Relaxed point defects in Sc3HfC2 (P-3m1)

Each is one defect in a periodic cell, named by the atoms that it adds and removes. Nearby atoms may have rearranged, and its site needn't be the most stable one. Unless it was free, the lattice is the bulk crystal's, which may come from another functional.

O in place of one C atom (C55Hf28OSc84, net moment 27.2 μB), relaxed in r2SCAN:
168
Lattice="-8.2916 -2.8723 0 6.6333 -5.7446 0 0 0 43.3243" pbc="T T T"
Sc 3.334 -5.744 0.007
Sc -4.984 -2.858 0.007
Sc -1.666 -2.887 0.007
Sc 1.658 -2.872 0.005
O -1.658 -6.702 1.492
C 1.618 -6.717 1.464
C -3.283 -3.857 1.464
C -0.014 -3.866 1.464
C -6.658 -3.799 1.464
C 3.355 -3.824 1.464
C -1.652 -0.915 1.464
Sc -0.006 -7.661 2.514
Sc -4.978 -4.773 2.53
Sc -1.654 -4.792 2.514
Sc 1.672 -4.791 2.53
Sc 4.977 -4.781 2.514
Sc -3.317 -1.915 2.522
Sc -0.011 -1.925 2.53
Sc -1.658 -6.702 5.539
Sc 1.651 -6.707 5.472
Sc -6.633 -3.822 5.476
Sc -3.309 -3.834 5.472
Sc -0.007 -3.833 5.476
Sc 3.323 -3.834 5.476
Sc -1.659 -0.949 5.472
Sc 0.008 -7.665 8.107
Sc -4.971 -4.79 8.091
Sc -1.658 -4.777 8.107
Sc 1.654 -4.789 8.091
Sc 4.966 -4.791 8.107
Sc -3.317 -1.915 8.09
Sc 0.001 -1.91 8.091
Sc -1.658 -6.702 11.035
Sc 1.66 -6.701 11.034
Sc -6.633 -3.83 11.034
Sc -3.318 -3.829 11.034
Sc 0.001 -3.829 11.034
Sc 3.316 -3.83 11.034
Sc -1.658 -0.959 11.034
C 0 -7.659 12.194
C -4.975 -4.787 12.195
C -1.659 -4.787 12.194
C 1.658 -4.787 12.195
C 4.975 -4.788 12.194
C -3.317 -1.915 12.195
C 0 -1.915 12.195
Hf -3.317 -5.745 13.584
Hf 0 -5.744 13.584
Hf 3.317 -5.745 13.584
Hf -4.975 -2.872 13.584
Hf -1.658 -2.872 13.584
Hf 1.658 -2.872 13.584
Hf 0 0 13.584
C -1.658 -6.702 14.902
C 1.658 -6.702 14.902
C -6.633 -3.83 14.902
C -3.317 -3.83 14.902
C 0 -3.83 14.902
C 3.317 -3.83 14.902
C -1.658 -0.957 14.902
Hf 0 -7.659 16.211
Hf -4.975 -4.787 16.211
Hf -1.658 -4.787 16.211
Hf 1.658 -4.787 16.211
Hf 4.975 -4.787 16.211
Hf -3.317 -1.915 16.211
Hf 0 -1.915 16.211
C -3.317 -5.745 17.61
C 0 -5.745 17.61
C 3.317 -5.745 17.61
C -4.975 -2.872 17.61
C -1.658 -2.872 17.61
C 1.658 -2.872 17.61
C 0 0 17.61
Sc -1.658 -6.702 18.757
Sc 1.658 -6.702 18.758
Sc -6.633 -3.83 18.758
Sc -3.317 -3.83 18.758
Sc 0 -3.83 18.758
Sc 3.317 -3.83 18.758
Sc -1.658 -0.957 18.758
Sc -3.317 -5.745 21.658
Sc 0 -5.745 21.658
Sc 3.317 -5.745 21.658
Sc -4.975 -2.872 21.658
Sc -1.658 -2.872 21.658
Sc 1.658 -2.872 21.658
Sc 0 0 21.658
Sc 0 -7.659 24.558
Sc -4.975 -4.787 24.558
Sc -1.658 -4.787 24.558
Sc 1.658 -4.787 24.558
Sc 4.975 -4.787 24.558
Sc -3.317 -1.915 24.558
Sc 0 -1.915 24.558
C -3.317 -5.745 25.706
C 0 -5.745 25.706
C 3.317 -5.745 25.706
C -4.975 -2.872 25.706
C -1.658 -2.872 25.706
C 1.658 -2.872 25.706
C 0 0 25.706
Hf -1.658 -6.702 27.104
Hf 1.658 -6.702 27.104
Hf -6.633 -3.83 27.104
Hf -3.317 -3.83 27.104
Hf 0 -3.83 27.104
Hf 3.317 -3.83 27.104
Hf -1.658 -0.957 27.104
C 0 -7.659 28.413
C -4.975 -4.787 28.413
C -1.658 -4.787 28.413
C 1.658 -4.787 28.413
C 4.975 -4.787 28.413
C -3.317 -1.915 28.413
C 0 -1.915 28.413
Hf -3.317 -5.745 29.731
Hf 0 -5.745 29.731
Hf 3.317 -5.745 29.731
Hf -4.975 -2.872 29.731
Hf -1.658 -2.872 29.731
Hf 1.658 -2.872 29.731
Hf 0 0 29.731
C -1.658 -6.702 31.121
C 1.658 -6.702 31.121
C -6.633 -3.83 31.121
C -3.317 -3.83 31.121
C 0 -3.83 31.121
C 3.317 -3.83 31.121
C -1.658 -0.958 31.121
Sc 0 -7.659 32.281
Sc -4.975 -4.787 32.281
Sc -1.659 -4.787 32.281
Sc 1.658 -4.787 32.281
Sc 4.975 -4.787 32.281
Sc -3.317 -1.915 32.281
Sc 0 -1.915 32.281
Sc -1.658 -6.702 35.219
Sc 1.66 -6.702 35.223
Sc -6.634 -3.83 35.222
Sc -3.317 -3.828 35.223
Sc 0.001 -3.83 35.222
Sc 3.317 -3.828 35.222
Sc -1.659 -0.959 35.223
Sc -0.001 -7.659 37.825
Sc -4.976 -4.786 37.831
Sc -1.658 -4.788 37.825
Sc 1.66 -4.786 37.831
Sc 4.975 -4.786 37.825
Sc -3.317 -1.915 37.839
Sc 0 -1.916 37.831
Sc -1.658 -6.702 40.838
Sc 1.656 -6.704 40.829
Sc -6.627 -3.827 40.829
Sc -3.314 -3.83 40.829
Sc -0.005 -3.826 40.829
Sc 3.316 -3.836 40.829
Sc -1.659 -0.955 40.829
C -0.007 -7.658 41.932
C -4.967 -4.8 41.911
C -1.657 -4.794 41.932
C 1.643 -4.788 41.911
C 4.98 -4.782 41.932
C -3.317 -1.915 41.898
C 0.007 -1.901 41.911
Sc -3.358 -5.721 43.301
Sc 0.041 -5.72 43.301
Sc 0 -0.048 43.301
